Relaxed surfaces of CsNdHgPo3 (Cmcm)

Miller indices refer to the conventional cell with roughly a = 4.7 Å, b = 16.9 Å, c = 12.2 Å. A slab's termination, or an adsorbate's site, needn't be the most stable one. Unless it was free, the lattice is the bulk crystal's, which may come from another functional.

A (010) slab (4 Cs, 4 Hg, 4 Nd and 12 Po atoms), relaxed in r2SCAN+rVV10:
24
Lattice="4.6497 0 0 0 12.1754 0 0 0 33.1902" pbc="T T F"
Cs 0 9.132 8.512
Po 2.325 6.621 10.176
Po 2.325 11.642 10.176
Po 0 3.044 11.1
Hg 2.325 9.132 11.648
Nd 0 0.064 12.427
Nd 0 6.023 12.427
Hg 2.325 3.044 12.966
Po 0 9.132 13.517
Po 2.325 0.616 14.621
Po 2.325 5.471 14.621
Cs 0 3.044 16.595
Cs 2.325 9.132 16.595
Po 0 6.704 18.569
Po 0 11.559 18.569
Po 2.325 3.044 19.673
Hg 0 9.132 20.224
Nd 2.325 6.152 20.763
Nd 2.325 12.111 20.763
Hg 0 3.044 21.542
Po 2.325 9.132 22.09
Po 0 0.534 23.015
Po 0 5.554 23.015
Cs 2.325 3.044 24.679

A (011) slab (6 Cs, 6 Hg, 6 Nd and 18 Po atoms), relaxed in r2SCAN+rVV10:
36
Lattice="4.6497 0 0 0 20.822 0 0 0 32.0581" pbc="T T F"
Hg 0 4.539 8.868
Po 2.325 6.151 8.943
Po 0 1.78 9.428
Po 2.325 11.63 10.224
Nd 2.325 3.332 11.111
Cs 0 8.48 11.097
Cs 0 18.853 11.146
Nd 0 13.721 11.315
Po 2.325 15.857 11.538
Po 2.325 0.615 12.899
Po 0 4.823 12.922
Hg 2.325 11.312 13.079
Hg 0 2.141 14.015
Po 2.325 8.676 14.252
Po 0 12.858 14.312
Po 0 18.435 15.156
Cs 2.325 15.464 15.902
Nd 0 10.143 16.029
Nd 2.325 20.554 16.029
Cs 2.325 4.822 16.156
Po 0 1.85 16.902
Po 0 7.428 17.746
Po 2.325 11.609 17.806
Hg 0 18.145 18.043
Hg 2.325 8.974 18.979
Po 0 15.463 19.137
Po 2.325 19.671 19.159
Po 2.325 4.429 20.52
Nd 0 6.565 20.743
Cs 0 1.433 20.913
Nd 2.325 16.953 20.947
Cs 0 11.805 20.961
Po 2.325 8.655 21.834
Po 0 18.505 22.63
Po 2.325 14.134 23.115
Hg 0 15.747 23.191

A (021) slab (4 Cs, 4 Hg, 4 Nd and 12 Po atoms), relaxed in r2SCAN+rVV10 with the first 11 atoms held:
24
Lattice="4.6497 0 0 2.3248 14.8179 0 0 0 30.8319" pbc="T T F"
Po 2.325 7.888 12.486
Po 4.65 0.621 12.69
Hg 2.325 12.549 12.872
Nd 4.65 9.627 14.001
Hg 2.325 6.706 15.13
Po 2.325 3.815 15.311
Po 2.325 11.366 15.516
Cs 4.65 14.512 15.702
Po 4.65 7.788 16.69
Nd 4.65 4.625 17.47
Po 4.65 1.462 18.251
Po 2.325 13.685 8.443
Hg 4.65 1.648 8.835
Po 2.325 3.178 9.42
Nd 4.65 14.592 10.486
Po 4.65 11.433 11.352
Cs 4.649 4.624 12.18
Cs 2.325 9.769 18.963
Po 2.325 5.396 19.696
Hg 2.325 2.48 19.873
Po 4.65 12.506 20.194
Nd 2.325 14.501 20.848
Cs 4.65 4.34 22.521
Po 2.325 1.318 22.567
